Orthorhombic V11Pt from first principles

The starting structure is a guess, made by putting other elements into another crystal's structure, and relaxing or resizing it with learned potentials.

Method
Structure relaxed by r2SCAN in a DFT program. Also run on that structure: the hybrid HSE06. Relaxed separately: PBEsol and the machine-learned potential PET-OMAD-S.

Computing times, on virtual CPUs of a shared AMD EPYC server
Method | k-points | One run
r2SCAN | 8×8×8 | 2.2 min on 1 CPU
PBEsol | 8×8×8 | 79 s on 1 CPU
r2SCAN+SOC | 8×8×8 | 1.8 min on 4 CPUs
HSE06 | 8×8×8 | 89 s on 16 CPUs
HSEsol | 8×8×8 | 74 s on 16 CPUs
PET-OMAD-S | n/a | under 1 s on 1 CPU
One run is the wall time to compute the 12-atom cell from scratch, at fixed geometry with those k-points, plus any analysis of its bands, orbitals and charges, which differs between methods.

HSE06 tends to make a metal's bands too wide and its moments too large, so a GGA is often nearer to measurement. The density of states is a broadened average over interpolated bands, and can be 20% or more from the value at the Fermi level itself.

Properties
Property | Method and value
Formation energy (eV/atom) | r2SCAN gives −0.196, PBEsol gives −0.182, PET-OMAD-S gives −0.167
Volume per atom (Å³) | r2SCAN gives 13.30, PBEsol gives 13.02, PET-OMAD-S gives 13.01
Bulk modulus (GPa) | PBEsol gives 212, PET-OMAD-S gives 185
Density of states within 0.4 eV of E_F (states/eV per atom) | r2SCAN gives 1.10, HSE06 gives 0.83, PBEsol gives 1.13
Shear modulus (GPa) | PBEsol gives 63, PET-OMAD-S gives 41
Debye temperature from elasticity (K) | PBEsol gives 400, PET-OMAD-S gives 324
Highest phonon at Γ (cm⁻¹) | PBEsol gives 309, PET-OMAD-S gives 286

It has no band gap in r2SCAN, and the states at the Fermi level are mainly V d. It has none in HSE06 or HSEsol either.

Stability
At 0 K, PBEsol finds no imaginary vibration at the zone centre.

Structure
The crystal is orthorhombic (Immm). Its primitive cell in extended XYZ format, in Å:
12
Lattice="-4.272 0 0 0 5.9804 0 2.136 -2.9902 -6.2477" pbc="T T T"
V 0 0 0
V -2.136 4.541 0
V -2.136 1.44 0
V -2.136 2.99 -2.086
V 0 0 -4.161
V 0 2.99 -4.184
V -2.136 0 -2.063
V -2.136 -1.531 -4.112
V 0 4.521 -2.136
V -2.136 1.531 -4.112
V 0 1.459 -2.136
Pt 0 2.99 0